Relaxed structures from a DFT study of C on O's site next to Ti on Hf's site in HfO2 (P21/c)

They can include metastable forms and reference structures, such as a clean host or a free molecule. Learned potentials proposed many of the starting structures, and made any amorphous part.

A periodic cell (CHf47O95Ti, charge +4), relaxed in r2SCAN:
144
Lattice="-4.2421 10.3633 -5.2226 4.2421 10.3633 5.2226 11.0983 -5.1817 -5.2226" pbc="T T T"
Ti 7.575 7.81 -8.967
C 8.632 5.159 -8.191
O 6.415 6.544 -7.895
O 6.708 9.081 -7.759
O 6.56 3.875 -7.73
O 8.512 1.729 -7.126
O 3.414 6.861 -7.041
Hf -0.006 7.991 -6.76
Hf 5.012 2.778 -6.742
Hf 5.103 7.957 -6.734
Hf 2.277 10.58 -6.37
Hf 7.309 0.216 -6.326
Hf 7.252 5.25 -6.267
Hf 2.191 5.391 -6.313
Hf 7.303 10.577 -6.299
O 9.041 -0.85 -6.023
O 3.884 4.271 -5.995
O 8.986 9.353 -6.026
O 3.949 9.487 -6.038
O 8.951 4.134 -5.87
O -1.219 9.48 -5.869
O 5.741 1.335 -5.354
O 10.858 6.524 -5.384
O 0.646 11.67 -5.357
O 10.972 -3.82 -5.299
O 10.868 1.335 -5.316
O 0.633 6.521 -5.331
O 5.717 6.466 -5.327
O 5.74 11.693 -5.328
O 10.832 11.682 -5.333
O 6.217 3.849 -5.105
O 1.204 9.005 -5.135
O 6.235 9.009 -5.13
O 8.2 6.272 -4.726
O 8.077 0.943 -4.461
O 2.931 6.027 -4.407
O 2.931 11.223 -4.425
O 8.062 11.227 -4.45
Hf -0.171 10.169 -4.227
Hf 9.72 -0.183 -4.122
Hf 4.632 4.956 -4.109
Hf 9.777 4.972 -4.132
Hf 4.667 10.134 -4.125
Hf 9.735 10.099 -4.139
Hf 9.756 15.343 -4.134
O -2.325 11.134 -3.971
Hf 6.876 2.396 -3.69
Hf 11.993 2.37 -3.673
Hf 1.789 7.511 -3.69
Hf 6.881 7.54 -3.728
Hf 12.006 7.556 -3.69
Hf 6.853 12.727 -3.712
Hf 11.85 12.673 -3.711
Hf 1.827 12.756 -3.707
O 8.606 -1.707 -3.399
O 3.444 3.46 -3.365
O 3.471 8.637 -3.407
O 8.558 8.67 -3.377
O 8.558 13.837 -3.434
O 3.464 13.87 -3.375
O 8.528 3.596 -3.327
O -1.847 13.583 -3.307
O -1.869 9.168 -3.212
O 10.414 1.248 -2.709
O 5.323 1.269 -2.733
O 5.309 6.439 -2.719
O 10.44 6.439 -2.735
O 0.162 6.462 -2.715
O 0.189 11.63 -2.747
O 5.271 11.617 -2.719
O 10.394 11.586 -2.744
O 5.309 16.827 -2.717
O 5.807 -1.252 -2.51
O 0.674 3.929 -2.468
O 5.774 3.922 -2.492
O 10.924 3.916 -2.498
O 0.608 9.074 -2.545
O 5.801 9.089 -2.511
O 10.903 9.096 -2.508
O 0.609 14.313 -2.517
O 5.788 14.287 -2.49
O 7.686 6.783 -1.916
O 7.663 1.706 -1.841
O 12.741 1.7 -1.795
O 2.507 6.872 -1.793
O 12.753 6.897 -1.814
O 7.602 12.032 -1.844
O 2.477 12.113 -1.793
O 2.53 17.275 -1.83
O 2.5 1.661 -1.723
Hf -0.899 2.806 -1.524
Hf 4.214 2.798 -1.526
Hf 9.349 2.835 -1.507
Hf 4.236 7.975 -1.531
Hf 9.334 7.982 -1.525
Hf -0.744 13.219 -1.486
Hf 4.226 13.175 -1.497
Hf -0.874 7.941 -1.434
Hf 1.277 0.161 -1.136
Hf 1.337 5.392 -1.085
Hf 6.456 5.382 -1.092
Hf 11.56 5.404 -1.091
Hf 1.349 10.572 -1.093
Hf 6.424 10.559 -1.085
Hf 1.36 15.817 -1.084
O 13.31 4.337 -0.794
O 8.123 9.433 -0.769
O 3.034 9.478 -0.821
O 3.023 14.685 -0.783
O 3.003 4.253 -0.737
O 8.125 4.258 -0.734
O 4.835 6.46 -0.097
O 10.006 6.516 -0.109
O 4.857 11.681 -0.103
O 0.22 3.846 0.147
O 5.34 3.823 0.123
O 10.479 3.863 0.113
O 0.242 9.04 0.117
O 5.341 9 0.104
O 10.489 9.047 0.104
O 0.271 14.227 0.097
O 5.339 14.202 0.136
O 0.263 19.392 0.134
O 7.213 6.111 0.765
O 12.347 6.099 0.795
O 2.056 11.221 0.794
O 7.186 11.259 0.797
O 2.115 16.561 0.767
O 2.042 5.988 0.853
Hf 3.791 4.992 1.066
Hf 8.912 4.979 1.095
Hf 3.775 10.142 1.071
Hf 8.9 10.158 1.078
Hf 3.785 15.341 1.095
Hf 6.019 7.56 1.515
Hf 11.121 7.57 1.519
Hf 5.99 12.726 1.537
O 2.614 8.622 1.805
O 2.597 13.855 1.819
O 7.69 8.713 1.869
O 4.449 6.452 2.5
O 4.42 11.61 2.505
O 4.919 9.117 2.725
Hf 3.335 7.979 3.693

A periodic cell (CHf47O95Ti, charge +2), relaxed in r2SCAN:
144
Lattice="-4.2421 10.3633 -5.2226 4.2421 10.3633 5.2226 11.0983 -5.1817 -5.2226" pbc="T T T"
Hf 7.69 7.591 -8.978
O 6.246 6.445 -7.913
O 6.608 3.937 -7.722
O 6.686 9.085 -7.719
O 3.383 6.902 -7.03
O 8.44 1.865 -6.934
Hf 5.057 2.777 -6.746
Hf -0.022 8.003 -6.735
Hf 5.075 8.007 -6.747
Ti 6.936 5.304 -6.378
Hf 7.305 0.228 -6.302
Hf 2.193 5.4 -6.316
C 8.656 6.259 -6.274
Hf 2.19 10.594 -6.319
Hf 7.315 10.574 -6.31
O 8.992 4.831 -6.243
O 9.053 -0.813 -6.066
O 3.926 4.315 -6.031
O 8.99 9.399 -5.993
O -1.202 9.508 -6.005
O 3.913 9.514 -6.049
O 5.738 11.707 -5.35
O 10.838 -3.845 -5.33
O 5.728 1.343 -5.325
O 10.869 1.333 -5.345
O 0.625 6.521 -5.324
O 5.727 6.495 -5.342
O 10.976 6.536 -5.281
O 0.616 11.697 -5.32
O 10.845 11.693 -5.334
O 6.238 3.866 -5.097
O 1.121 9.042 -5.112
O 6.206 9.034 -5.119
O 8.266 6.37 -4.835
O 8.044 0.871 -4.401
O 2.931 6.053 -4.413
O 2.94 11.249 -4.427
O 8.056 11.235 -4.436
O -2.208 11.23 -4.334
Hf 9.755 -0.199 -4.143
Hf 4.627 4.957 -4.115
Hf 9.829 5.009 -4.109
Hf 9.769 10.148 -4.125
Hf -0.457 10.168 -4.119
Hf 4.643 10.162 -4.139
Hf 9.752 15.314 -4.147
Hf 6.862 2.384 -3.701
Hf 11.987 2.36 -3.7
Hf 1.77 7.577 -3.711
Hf 6.851 7.608 -3.712
Hf 12.03 7.562 -3.68
Hf 1.768 12.745 -3.693
Hf 6.863 12.731 -3.712
Hf 11.985 12.751 -3.694
O 8.566 3.567 -3.494
O 8.617 -1.737 -3.438
O 3.465 3.462 -3.398
O -1.618 8.625 -3.425
O 3.488 8.645 -3.421
O 8.557 8.694 -3.375
O 3.474 13.846 -3.402
O 8.584 13.803 -3.431
O -1.68 13.744 -3.304
O 5.299 1.259 -2.716
O 10.406 1.258 -2.736
O 5.312 6.447 -2.737
O 10.428 6.433 -2.727
O 0.158 6.487 -2.704
O 0.193 11.631 -2.697
O 5.296 11.609 -2.724
O 10.433 11.616 -2.714
O 5.303 16.804 -2.719
O 5.799 -1.256 -2.5
O 5.779 3.923 -2.491
O 10.912 3.929 -2.515
O 0.686 3.957 -2.501
O 0.698 9.123 -2.5
O 5.812 9.081 -2.509
O 10.901 9.099 -2.491
O 0.687 14.291 -2.484
O 5.804 14.284 -2.502
O 7.7 6.764 -1.976
O 2.492 1.717 -1.782
O 7.625 1.744 -1.829
O 12.729 1.702 -1.815
O 2.504 6.89 -1.807
O 12.726 6.925 -1.778
O 2.516 12.087 -1.796
O 7.613 12.054 -1.817
O 2.505 17.267 -1.795
Hf -0.857 7.961 -1.582
Hf -0.888 2.814 -1.534
Hf 4.215 2.796 -1.508
Hf 9.338 2.816 -1.533
Hf 4.224 7.97 -1.516
Hf 9.334 7.993 -1.529
Hf 4.235 13.178 -1.515
Hf -0.813 13.169 -1.448
Hf 1.322 0.209 -1.07
Hf 1.341 5.398 -1.082
Hf 6.44 5.388 -1.096
Hf 11.557 5.4 -1.077
Hf 1.37 10.589 -1.085
Hf 6.43 10.566 -1.079
Hf 1.336 15.774 -1.075
O 3.019 4.27 -0.751
O 8.148 4.287 -0.798
O 13.273 4.31 -0.81
O 8.125 9.434 -0.773
O 3.047 9.471 -0.798
O 3.049 14.683 -0.791
O 4.854 6.486 -0.111
O 9.988 6.525 -0.114
O 4.867 11.686 -0.108
O 0.238 3.829 0.107
O 5.352 3.844 0.128
O 10.471 3.852 0.101
O 0.109 9.031 0.082
O 5.362 9.008 0.11
O 10.481 9.048 0.11
O 0.254 14.224 0.128
O 5.366 14.207 0.111
O 0.24 19.387 0.126
O 2.052 6.011 0.836
O 12.294 6.045 0.819
O 7.211 6.098 0.757
O 2.094 11.202 0.842
O 7.185 11.24 0.803
O 2.053 16.409 0.853
Hf 3.77 4.93 1.121
Hf 8.902 4.967 1.085
Hf 3.801 10.135 1.103
Hf 8.893 10.139 1.099
Hf 3.798 15.338 1.084
Hf 6.004 7.547 1.527
Hf 11.109 7.561 1.521
Hf 5.998 12.73 1.529
O 2.602 8.62 1.793
O 7.709 8.657 1.835
O 2.64 13.811 1.793
O 4.432 6.428 2.5
O 4.432 11.624 2.512
O 4.915 9.106 2.737
Hf 3.35 7.976 3.695

A periodic cell (CHf47O95Ti, charge -2), relaxed in r2SCAN:
144
Lattice="-4.2421 10.3633 -5.2226 4.2421 10.3633 5.2226 11.0983 -5.1817 -5.2226" pbc="T T T"
Hf 7.734 7.519 -8.912
O 6.086 6.591 -8.024
C 6.753 4.037 -7.684
O 6.673 9.139 -7.722
O 8.529 1.685 -7.031
O 8.45 6.843 -7.032
O 3.357 6.925 -7.008
Hf 5.168 2.88 -6.757
Hf -0.017 7.987 -6.751
Hf 5.126 7.961 -6.743
Ti 7.31 5.303 -6.377
Hf 7.314 0.226 -6.317
Hf 2.204 5.4 -6.302
Hf 2.209 10.578 -6.306
Hf 7.309 10.586 -6.314
O -1.175 9.51 -6.057
O 9.031 -0.883 -6.024
O 3.89 4.308 -6.009
O 9.025 4.334 -6.034
O 3.924 9.505 -6.027
O 9.021 9.485 -6.031
O 10.879 -3.854 -5.359
O 5.754 6.479 -5.365
O 5.759 1.336 -5.33
O 10.857 1.34 -5.335
O 0.618 6.519 -5.333
O 10.853 6.513 -5.332
O 0.634 11.703 -5.335
O 5.74 11.693 -5.338
O 10.829 11.702 -5.335
O 6.23 3.852 -5.059
O 1.125 9.025 -5.11
O 6.236 9.015 -5.114
O 8.062 0.878 -4.417
O 8.054 6.033 -4.358
O 2.935 6.055 -4.407
O -2.152 11.234 -4.442
O 2.931 11.223 -4.396
O 8.054 11.225 -4.416
Hf 4.685 4.975 -4.154
Hf 9.772 -0.222 -4.127
Hf 9.734 4.974 -4.146
Hf -0.453 10.14 -4.141
Hf 4.665 10.142 -4.138
Hf 9.781 10.147 -4.127
Hf 9.823 15.337 -4.09
Hf 6.874 2.377 -3.704
Hf 11.979 2.384 -3.701
Hf 6.893 7.522 -3.735
Hf 11.985 7.549 -3.695
Hf 1.759 7.552 -3.694
Hf 1.753 12.738 -3.69
Hf 6.897 12.738 -3.684
Hf 11.95 12.809 -3.669
O -1.575 8.598 -3.456
O 8.565 -1.681 -3.404
O 8.606 3.439 -3.417
O 3.486 3.47 -3.413
O 3.485 8.636 -3.422
O 8.605 8.634 -3.423
O -1.644 13.814 -3.407
O 3.477 13.818 -3.427
O 8.556 13.855 -3.426
O 5.302 1.263 -2.725
O 10.41 1.269 -2.726
O 0.202 6.431 -2.72
O 5.307 6.447 -2.732
O 10.423 6.438 -2.717
O 0.184 11.61 -2.722
O 5.286 11.627 -2.728
O 10.414 11.588 -2.715
O 5.296 16.805 -2.725
O 5.784 -1.244 -2.496
O 0.684 3.924 -2.491
O 5.795 3.932 -2.478
O 10.912 3.925 -2.492
O 0.697 9.109 -2.494
O 5.798 9.121 -2.507
O 10.921 9.093 -2.492
O 0.663 14.277 -2.485
O 5.781 14.297 -2.495
O 2.509 1.732 -1.813
O 7.612 1.731 -1.789
O 12.727 1.723 -1.806
O 2.51 6.907 -1.792
O 7.6 6.925 -1.782
O 12.74 6.897 -1.8
O 2.494 12.094 -1.793
O 7.618 12.082 -1.82
O 2.494 17.278 -1.798
Hf -0.883 2.806 -1.52
Hf 4.226 2.814 -1.523
Hf 9.341 2.81 -1.521
Hf -0.907 8.003 -1.524
Hf 4.238 7.995 -1.532
Hf 9.338 7.986 -1.523
Hf -0.944 13.138 -1.521
Hf 4.223 13.173 -1.525
Hf 1.332 0.214 -1.106
Hf 1.323 5.402 -1.082
Hf 6.44 5.405 -1.087
Hf 11.567 5.394 -1.07
Hf 1.32 10.577 -1.085
Hf 6.457 10.599 -1.108
Hf 1.314 15.765 -1.069
O 3.044 4.312 -0.797
O 8.158 4.322 -0.814
O 13.269 4.301 -0.808
O 3.054 9.503 -0.82
O 8.171 9.505 -0.815
O 3.044 14.682 -0.822
O 4.864 6.515 -0.113
O 9.965 6.515 -0.113
O 4.874 11.7 -0.121
O 0.269 19.39 0.039
O 0.244 3.843 0.118
O 10.46 3.845 0.114
O 5.354 3.85 0.127
O 0.249 9.03 0.108
O 5.364 9.022 0.101
O 10.473 9.026 0.113
O 0.236 14.201 0.119
O 5.348 14.213 0.115
O 2.062 6.046 0.82
O 7.173 6.037 0.82
O 12.272 6.055 0.82
O 2.07 11.225 0.811
O 7.182 11.232 0.808
O 2.05 16.382 0.812
Hf 3.779 4.954 1.105
Hf 8.905 4.965 1.09
Hf 3.797 10.146 1.075
Hf 8.91 10.155 1.081
Hf 3.764 15.34 1.088
Hf 6.003 7.554 1.519
Hf 11.127 7.556 1.528
Hf 6.014 12.749 1.518
O 2.614 8.639 1.789
O 7.73 8.632 1.786
O 2.618 13.806 1.8
O 4.432 6.434 2.497
O 4.442 11.619 2.484
O 4.931 9.109 2.692
Hf 3.352 7.999 3.698
